Relaxed structures from a DFT study of these cases:
- the reaction Si(nPr)(OMe)3 → Si(nPr)(OMe)2* + OMe* (with further changes of bonds; Si(nPr)(OMe)3 = trimethoxy(propyl)silane) on amorphous HfO2 with 6.7 OH per nm²
- the reaction O-H* + Si(nPr)(OMe)3 → O-Si(nPr)(OMe)2* + MeOH (Si(nPr)(OMe)3 = trimethoxy(propyl)silane) on amorphous HfO2 with 6.7 OH per nm²
- trimethoxy(propyl)silane adsorbed on amorphous HfO2 with 6.7 OH per nm²

They can include metastable forms and reference structures, such as a clean host or a free molecule. Learned potentials proposed many of the starting structures, and made any amorphous part.

A slab (C5H26Hf28O65Si), relaxed in r2SCAN+rVV10 with the first 49 atoms held:
125
Lattice="11.0452 0 0 -0.3012 10.8186 0 0 0 35" pbc="T T F"
H 3.936 6.808 6
O 4.146 7.474 6.655
H 0.503 1.544 7.021
H 2.618 3.776 7.006
O 1.034 0.885 7.479
O 1.971 3.436 7.627
H 6.892 8.544 7.691
O 1.544 9.102 7.87
O 9.528 8.735 8.066
Hf 3.057 7.979 8.209
H 4.377 10.627 8.22
O 2.018 6.307 8.3
O 4.565 9.685 8.312
O 6.901 8.256 8.61
Hf -0.088 9.996 8.558
O 10.165 4.413 8.75
Hf 2.333 1.742 8.914
O 4.261 1.958 8.916
Hf 1.026 4.792 8.981
H 6.879 6.044 8.958
O 9.872 0.572 9.287
O 6.962 5.309 9.578
O 7.57 2.533 9.751
Hf 8.725 8.243 9.782
O 1.72 0.124 9.932
Hf 5.617 9.168 10.042
O 1.548 3.061 10.13
Hf 8.717 4.309 10.109
O 3.958 7.954 10.117
Hf 5.618 2.347 10.356
O 9.403 6.454 10.39
O 10.53 9.066 10.431
O 5.564 0.263 10.567
Hf 8.797 1.012 10.78
O 7.66 9.826 10.836
O 0.983 5.385 10.872
O 5.046 4.194 10.951
O 6.887 7.56 10.973
O 9.74 2.813 11.216
Hf 6.206 5.764 11.69
O 1.466 8.172 11.661
Hf 0.732 10.249 11.7
Hf -0.152 6.857 11.828
Hf 0.517 3.438 11.92
O 7.726 4.499 11.956
O 4.279 2.08 12.061
O 6.846 1.814 12.203
Hf 3.387 7.977 12.179
O 5.192 9.052 12.168
O 9.955 0.163 12.264
O 0.98 1.477 12.339
O 4.174 6.114 12.331
O 2.796 10.178 12.548
Hf 5.151 0.3 12.637
O 10.297 5.038 12.595
Hf 7.387 8.701 12.741
Hf 4.026 4.002 12.769
O 9.409 8.091 12.792
O 2.087 3.875 13.16
O 6.738 6.888 13.463
O 6.689 10.46 13.489
Hf 7.481 3.124 13.609
O 5.775 4.249 13.608
O 0.452 9.905 13.73
O 0.393 6.869 13.919
Hf 10.789 1.062 13.991
O -0.072 3.154 14.228
O 3.019 8.11 14.242
O 8.861 1.727 14.263
O 4.432 0.154 14.531
Hf 10.228 5.152 14.58
O 8.283 4.698 14.806
Hf 10.162 8.597 14.754
O 7.947 8.765 14.831
Hf 2.253 10.089 14.762
H 5.792 4.888 14.905
O 3.205 5.199 15.015
Hf 7.913 0.13 15.142
O 1.57 1.224 15.073
O 6.567 1.871 15.095
Hf 1.862 3.324 15.159
O 3.895 2.854 15.278
Hf 7.425 6.701 15.365
Hf 1.932 6.802 15.374
O 9.63 10.521 15.397
O 9.463 6.838 15.622
O 0.748 5.046 15.822
O 5.876 5.328 15.829
O 0.996 8.618 15.861
Hf 4.933 1.335 16.097
O 3.12 10.683 16.709
O 6.251 10.708 16.711
Hf 4.196 4.662 16.792
O 6.643 7.666 16.94
H 6.156 9.783 17.009
O 2.36 3.586 17.246
O 2.96 6.45 17.171
H 7.593 3.989 17.311
H 6.039 7.16 17.501
H 2.527 10.732 17.464
O 5.064 2.81 17.586
H 1.687 4.162 17.627
H 3.134 6.924 17.987
H 5.716 2.95 18.301
C 7.996 3.932 18.328
H 8.601 3.027 18.416
H 8.642 4.798 18.507
O 4.997 5.47 18.469
O 6.95 3.858 19.295
H 7.707 6.855 19.327
H 5.471 8.055 19.512
H 7.6 9.344 19.64
Si 5.995 5.165 19.703
H 3.588 3.657 20.128
C 6.998 6.657 20.14
C 6.147 7.915 20.363
C 6.993 9.17 20.532
H 6.374 10.055 20.695
H 4.772 2.649 20.989
C 4.246 3.608 21.002
O 5.168 4.685 21.023
H 7.599 6.446 21.031
H 5.508 7.771 21.238
H 7.671 9.073 21.383
H 3.636 3.661 21.903

A slab (C6H30Hf28O66Si), relaxed in r2SCAN+rVV10 with the first 49 atoms held:
131
Lattice="11.0452 0 0 -0.3012 10.8186 0 0 0 35" pbc="T T F"
H 3.936 6.808 6
O 4.146 7.474 6.655
H 0.503 1.544 7.021
H 2.618 3.776 7.005
O 1.034 0.885 7.479
O 1.971 3.436 7.627
H 6.892 8.544 7.691
O 1.544 9.102 7.87
O 9.528 8.735 8.066
Hf 3.057 7.979 8.209
H 4.377 10.627 8.22
O 2.018 6.307 8.3
O 4.565 9.685 8.312
O 6.901 8.256 8.61
Hf -0.088 9.996 8.558
O 10.165 4.413 8.75
Hf 2.333 1.742 8.914
O 4.261 1.958 8.916
Hf 1.026 4.792 8.981
H 6.879 6.044 8.958
O 9.872 0.572 9.287
O 6.962 5.309 9.578
O 7.57 2.533 9.751
Hf 8.725 8.243 9.782
O 1.72 0.124 9.932
Hf 5.617 9.168 10.042
O 1.548 3.061 10.13
Hf 8.717 4.309 10.109
O 3.958 7.954 10.117
Hf 5.618 2.347 10.356
O 9.403 6.454 10.39
O 10.53 9.066 10.431
O 5.564 0.263 10.567
Hf 8.797 1.012 10.78
O 7.66 9.826 10.836
O 0.983 5.385 10.872
O 5.046 4.194 10.951
O 6.887 7.56 10.973
O 9.74 2.813 11.216
Hf 6.206 5.764 11.69
O 1.466 8.172 11.661
Hf 0.732 10.249 11.7
Hf -0.152 6.857 11.828
Hf 0.517 3.438 11.92
O 7.726 4.499 11.956
O 4.279 2.08 12.061
O 6.846 1.814 12.203
Hf 3.387 7.977 12.179
O 5.192 9.052 12.168
O 9.96 0.163 12.263
O 0.98 1.478 12.338
O 4.174 6.115 12.328
Hf 5.165 0.302 12.633
O 10.298 5.038 12.595
O 2.8 10.174 12.553
Hf 4.014 4.005 12.744
O 9.414 8.099 12.781
Hf 7.387 8.683 12.754
O 2.085 3.848 13.161
O 6.78 6.861 13.478
O 6.688 10.452 13.495
Hf 7.479 3.138 13.615
O 5.754 4.239 13.595
O 0.457 9.91 13.73
O 0.393 6.874 13.916
Hf 10.79 1.067 13.99
O 8.859 1.731 14.247
O -0.078 3.16 14.24
O 3.019 8.105 14.243
O 4.422 0.19 14.524
Hf 10.201 5.166 14.58
Hf 10.159 8.602 14.743
O 8.27 4.691 14.802
H 5.735 4.926 14.84
O 7.977 8.782 14.838
Hf 2.256 10.089 14.753
O 3.17 5.171 14.997
Hf 7.919 0.139 15.137
O 1.575 1.229 15.074
O 6.572 1.887 15.111
Hf 1.845 3.33 15.166
O 3.891 2.86 15.366
Hf 7.379 6.745 15.448
Hf 1.925 6.806 15.376
O 9.64 10.536 15.401
O 9.45 6.859 15.603
O 0.721 5.06 15.837
O 5.802 5.351 15.777
O 0.998 8.614 15.867
Hf 4.953 1.302 16.108
O 6.131 7.972 16.513
Hf 4.18 4.632 16.749
O 3.134 10.646 16.703
O 6.237 10.677 16.682
H 5.301 7.594 16.825
H 6.088 9.694 16.784
O 3.036 6.46 17.138
O 2.321 3.625 17.271
H 8.1 3.902 17.309
H 2.551 10.643 17.467
O 5.042 2.785 17.625
H 1.649 4.237 17.593
H 9.495 4.975 17.612
O 7.69 5.928 17.591
C 8.462 4.759 17.885
H 6.773 5.767 17.927
H 3.077 6.853 18.03
H 5.579 2.94 18.405
O 5.151 5.36 18.466
H 6.655 8.092 18.866
H 8.413 4.548 18.956
O 3.583 7.001 19.719
H 3.487 3.374 19.854
Si 4.878 5.974 19.929
H 8.086 9.823 19.936
C 6.615 8.223 19.95
H 5.782 8.909 20.137
H 8.766 8.214 20.179
C 7.917 8.859 20.42
H 7.212 6.23 20.549
H 2.022 8.085 20.477
C 6.331 6.878 20.635
H 2.409 4.513 20.684
C 3.347 3.953 20.772
C 2.972 7.672 20.814
O 4.444 4.824 21.016
H 3.606 8.49 21.17
H 7.914 9.017 21.502
H 3.265 3.267 21.616
H 2.787 6.983 21.643
H 6.182 7.022 21.712

A slab (C6H30Hf28O66Si), relaxed in r2SCAN+rVV10 with the first 49 atoms held:
131
Lattice="11.0452 0 0 -0.3012 10.8186 0 0 0 35" pbc="T T F"
H 3.936 6.808 6
O 4.146 7.474 6.655
H 0.503 1.544 7.021
H 2.618 3.776 7.006
O 1.034 0.885 7.479
O 1.971 3.436 7.627
H 6.892 8.544 7.691
O 1.544 9.102 7.87
O 9.528 8.735 8.066
Hf 3.057 7.979 8.209
H 4.377 10.627 8.22
O 2.018 6.307 8.3
O 4.565 9.685 8.312
O 6.901 8.256 8.61
Hf -0.088 9.996 8.558
O 10.165 4.413 8.75
Hf 2.333 1.742 8.914
O 4.261 1.958 8.916
Hf 1.026 4.792 8.981
H 6.879 6.044 8.958
O 9.872 0.572 9.287
O 6.962 5.309 9.578
O 7.57 2.533 9.751
Hf 8.725 8.243 9.782
O 1.72 0.124 9.932
Hf 5.617 9.168 10.042
O 1.548 3.061 10.13
Hf 8.717 4.309 10.109
O 3.958 7.954 10.117
Hf 5.618 2.347 10.356
O 9.403 6.454 10.39
O 10.53 9.066 10.431
O 5.564 0.263 10.567
Hf 8.797 1.012 10.78
O 7.66 9.826 10.836
O 0.983 5.385 10.872
O 5.046 4.194 10.951
O 6.887 7.56 10.973
O 9.74 2.813 11.216
Hf 6.206 5.764 11.69
O 1.466 8.172 11.661
Hf 0.732 10.249 11.7
Hf -0.152 6.857 11.828
Hf 0.517 3.438 11.92
O 7.726 4.499 11.956
O 4.279 2.08 12.061
O 6.846 1.814 12.203
Hf 3.387 7.977 12.179
O 5.192 9.052 12.168
O 9.964 0.17 12.253
O 0.989 1.486 12.348
O 4.175 6.115 12.336
O 2.787 10.168 12.538
Hf 5.184 0.301 12.638
O 10.29 5.04 12.587
Hf 4.028 3.985 12.786
O 9.397 8.096 12.801
Hf 7.371 8.714 12.767
O 2.074 3.93 13.158
O 6.737 6.895 13.47
Hf 7.483 3.123 13.599
O 5.79 4.266 13.591
O 6.691 10.466 13.552
O 0.446 9.9 13.72
O 0.394 6.867 13.915
Hf 10.776 1.061 13.983
O -0.081 3.157 14.218
O 8.85 1.719 14.273
O 3.011 8.121 14.252
O 4.398 0.158 14.499
Hf 10.233 5.151 14.568
Hf 10.149 8.591 14.739
Hf 2.237 10.084 14.74
O 8.287 4.699 14.805
H 5.76 4.906 14.882
O 7.929 8.747 14.886
O 3.205 5.249 15.04
O 1.546 1.235 15.085
O 6.546 1.897 15.098
O 3.878 2.866 15.123
Hf 1.86 3.33 15.137
Hf 7.927 0.151 15.248
Hf 7.439 6.661 15.373
Hf 1.92 6.808 15.375
O 9.648 10.502 15.367
O 9.475 6.824 15.62
O 0.737 5.04 15.829
O 5.859 5.34 15.807
O 0.974 8.628 15.868
Hf 4.874 1.374 16.02
O 6.019 10.615 16.609
H 5.677 9.719 16.714
O 3.092 10.687 16.69
H 9.454 3.085 16.814
Hf 4.193 4.744 16.831
H 7.679 3.171 16.861
O 6.793 7.421 17.127
O 8.494 1.306 17.243
O 2.38 3.598 17.219
O 2.9 6.481 17.212
C 8.559 2.743 17.337
H 2.481 10.765 17.428
H 7.211 8.226 17.462
O 4.99 2.82 17.562
H 1.694 4.189 17.556
H 0.447 0.457 17.815
H 10.427 9.186 17.771
H 9.29 7.831 17.919
H 3.1 6.985 18.003
H 0.227 2.152 18.119
O 8.415 9.678 18.088
H 5.689 6.204 18.307
C 9.547 8.817 18.304
H 5.516 2.971 18.353
H 8.604 3.055 18.384
O 5.075 5.464 18.447
Si 8.664 0.404 18.637
C 0.375 1.193 18.625
H 2.508 1.583 18.79
H 5.4 0.409 19.172
C 1.68 1.237 19.412
H 9.769 8.732 19.37
H 6 9.709 19.362
C 10.208 0.903 19.524
O 7.407 0.639 19.631
C 5.89 10.729 19.738
H 1.921 0.252 19.824
H 10.448 0.092 20.224
H 9.997 1.767 20.164
H 1.603 1.932 20.253
H 5.609 10.698 20.791

A slab (H14Hf28O63), relaxed in r2SCAN+rVV10 with the first 49 atoms held:
105
Lattice="11.0452 0 0 -0.3012 10.8186 0 0 0 35" pbc="T T F"
H 3.936 6.808 6
O 4.146 7.474 6.655
H 0.503 1.544 7.021
H 2.618 3.776 7.006
O 1.034 0.885 7.479
O 1.971 3.436 7.627
H 6.892 8.544 7.691
O 1.544 9.102 7.87
O 9.528 8.735 8.066
Hf 3.057 7.979 8.209
H 4.377 10.627 8.22
O 2.018 6.307 8.3
O 4.565 9.685 8.312
O 6.901 8.256 8.61
Hf -0.088 9.996 8.558
O 10.165 4.413 8.75
Hf 2.333 1.742 8.914
O 4.261 1.958 8.916
Hf 1.026 4.792 8.981
H 6.879 6.044 8.958
O 9.872 0.572 9.287
O 6.962 5.309 9.578
O 7.57 2.533 9.751
Hf 8.725 8.243 9.782
O 1.72 0.124 9.932
Hf 5.617 9.168 10.042
O 1.548 3.061 10.13
Hf 8.717 4.309 10.109
O 3.958 7.954 10.117
Hf 5.618 2.347 10.356
O 9.403 6.454 10.39
O 10.53 9.066 10.431
O 5.564 0.263 10.567
Hf 8.797 1.012 10.78
O 7.66 9.826 10.836
O 0.983 5.385 10.872
O 5.046 4.194 10.951
O 6.887 7.56 10.973
O 9.74 2.813 11.216
Hf 6.206 5.764 11.69
O 1.466 8.172 11.661
Hf 0.732 10.249 11.7
Hf -0.152 6.857 11.828
Hf 0.517 3.438 11.92
O 7.726 4.499 11.956
O 4.279 2.08 12.061
O 6.846 1.814 12.203
Hf 3.387 7.977 12.179
O 5.192 9.052 12.168
O 9.965 0.171 12.259
O 0.991 1.485 12.345
O 4.174 6.119 12.335
Hf 5.155 0.298 12.633
O 10.29 5.041 12.592
O 2.793 10.187 12.551
Hf 4.031 3.985 12.792
O 9.407 8.1 12.805
Hf 7.382 8.684 12.751
O 2.077 3.937 13.15
O 6.754 6.879 13.463
O 6.704 10.458 13.482
Hf 7.482 3.14 13.593
O 5.795 4.285 13.592
O 0.449 9.912 13.729
O 0.4 6.867 13.912
Hf 10.789 1.067 13.989
O -0.065 3.157 14.214
O 3.012 8.12 14.246
O 8.86 1.737 14.268
O 4.463 0.093 14.536
Hf 10.245 5.151 14.577
O 8.294 4.711 14.82
Hf 10.162 8.607 14.754
Hf 2.251 10.089 14.76
H 5.724 4.99 14.866
O 7.914 8.746 14.876
O 3.209 5.24 15.041
Hf 7.897 0.149 15.135
O 1.561 1.23 15.076
O 6.552 1.882 15.05
O 3.888 2.841 15.069
Hf 1.873 3.336 15.135
Hf 7.474 6.656 15.383
Hf 1.923 6.807 15.372
O 9.61 10.521 15.387
O 9.504 6.84 15.62
O 0.755 5.037 15.822
O 5.826 5.427 15.785
O 0.986 8.638 15.858
Hf 4.888 1.401 16.018
O 3.109 10.746 16.705
O 6.228 10.804 16.728
Hf 4.202 4.782 16.849
H 6.024 9.931 17.087
O 2.422 3.567 17.207
O 2.889 6.494 17.213
O 6.977 7.337 17.225
H 2.789 0.051 17.428
O 5.047 2.879 17.512
H 1.722 4.095 17.61
H 7.635 7.847 17.703
H 3.063 7.004 18.006
H 5.625 3.026 18.265
H 5.754 6.213 18.317
O 5.087 5.518 18.44
